Relaxed surfaces of WSrS4 (I-42m)

Miller indices refer to the conventional cell with roughly a = 6.5 Å, c = 7.6 Å. A slab's termination, or an adsorbate's site, needn't be the most stable one. Unless it was free, the lattice is the bulk crystal's, which may come from another functional.

A (110) slab (12 S, 3 Sr and 3 W atoms), relaxed in r2SCAN+rVV10:
18
Lattice="6.0229 0 0 -1.1191 5.918 0 0 0 28.2259" pbc="T T F"
S 4.024 4.856 7.702
S 5.511 2.139 9.289
S 1.078 5.812 9.289
W 0 0 9.373
Sr 2.488 3.002 9.629
S 4.146 5.003 11.238
S 1.598 1.928 12.344
S 4.612 2.789 14.113
W 2.427 2.929 14.113
S 1.884 5.05 14.113
Sr 4.88 5.889 14.113
S 1.598 1.928 15.882
S 4.146 5.003 16.988
Sr 2.488 3.002 18.597
W 0 0 18.853
S 5.511 2.139 18.937
S 1.078 5.812 18.937
S 4.024 4.856 20.523

A (310) slab (20 S, 5 Sr and 5 W atoms), relaxed in r2SCAN+rVV10:
30
Lattice="7.6858 0 0 -3.8429 10.3701 0 0 0 26.8719" pbc="T T F"
S 6.22 3.758 7.594
S 1.51 5.642 8.359
W 0.007 4.26 9.117
Sr 3.857 4.017 9.554
S 1.144 2.477 9.793
S -1.42 9.468 9.806
S 5.183 1.381 10.231
S -1.169 5.116 10.792
W -0.011 10.307 11.218
Sr 0.033 0.129 11.472
S 2.514 5.452 11.847
S 1.29 8.74 12.03
S -2.588 7.847 12.716
S 2.662 0.913 12.825
Sr -0.022 6.222 13.436
W 3.819 6.222 13.436
S 6.505 1.161 14.047
S 5.097 4.597 14.155
S 1.29 3.704 14.842
S 2.514 6.992 15.025
Sr 3.876 1.945 15.399
W -0.011 2.137 15.654
S -1.169 7.328 16.08
S 1.34 0.693 16.641
S 6.265 2.976 17.066
S 1.144 9.968 17.079
Sr 3.857 8.428 17.317
W 0.007 8.184 17.755
S 1.51 6.802 18.513
S -1.465 8.686 19.278

A (100) slab (20 S, 5 Sr and 5 W atoms), relaxed in r2SCAN+rVV10:
30
Lattice="6.5586 0 0 0 7.6858 0 0 0 31.0279" pbc="T T F"
S 5.519 1.478 7.534
S 1.04 6.207 7.534
W 0 0 8.753
Sr 0 3.843 9.182
S 1.402 1.165 10.014
S 5.156 6.52 10.014
S 4.541 2.544 10.99
S 2.018 5.142 10.99
Sr 3.279 0 12.177
W 3.279 3.843 12.231
S 2.019 2.553 13.473
S 4.54 5.133 13.473
S 5.3 1.285 14.261
S 1.259 6.4 14.261
W 0 0 15.514
Sr 0 3.843 15.514
S 1.259 1.285 16.767
S 5.3 6.4 16.767
S 4.54 2.553 17.555
S 2.019 5.133 17.555
W 3.279 3.843 18.797
Sr 3.279 0 18.851
S 2.018 2.544 20.038
S 4.541 5.142 20.038
S 5.156 1.165 21.014
S 1.402 6.52 21.014
Sr 0 3.843 21.846
W 0 0 22.275
S 1.04 1.478 23.494
S 5.519 6.207 23.494

A (110) slab (20 S, 5 Sr and 5 W atoms), relaxed in r2SCAN+rVV10 with the first 8 atoms held:
30
Lattice="6.0229 0 0 -1.1191 5.918 0 0 0 37.5012" pbc="T T F"
S 1.632 1.969 15.888
S 4.083 4.928 16.975
W 0 0 18.751
S 5.476 2.123 18.751
Sr 2.452 2.959 18.751
S 1.068 5.775 18.751
S 4.083 4.928 20.526
S 1.632 1.969 21.613
S 4.042 4.878 7.701
S 5.527 2.161 9.291
S 1.097 5.833 9.291
W 0.019 0.023 9.371
Sr 2.504 3.022 9.632
S 4.164 5.025 11.235
S 1.61 1.943 12.343
S 4.631 2.809 14.098
W 2.445 2.951 14.106
S 1.9 5.073 14.098
Sr 4.897 5.91 14.108
S 4.631 2.809 23.403
W 2.445 2.951 23.395
S 1.9 5.073 23.403
Sr 4.897 5.91 23.393
S 1.61 1.943 25.158
S 4.164 5.025 26.266
Sr 2.504 3.022 27.869
W 0.019 0.023 28.13
S 5.527 2.161 28.21
S 1.097 5.833 28.21
S 4.042 4.878 29.8
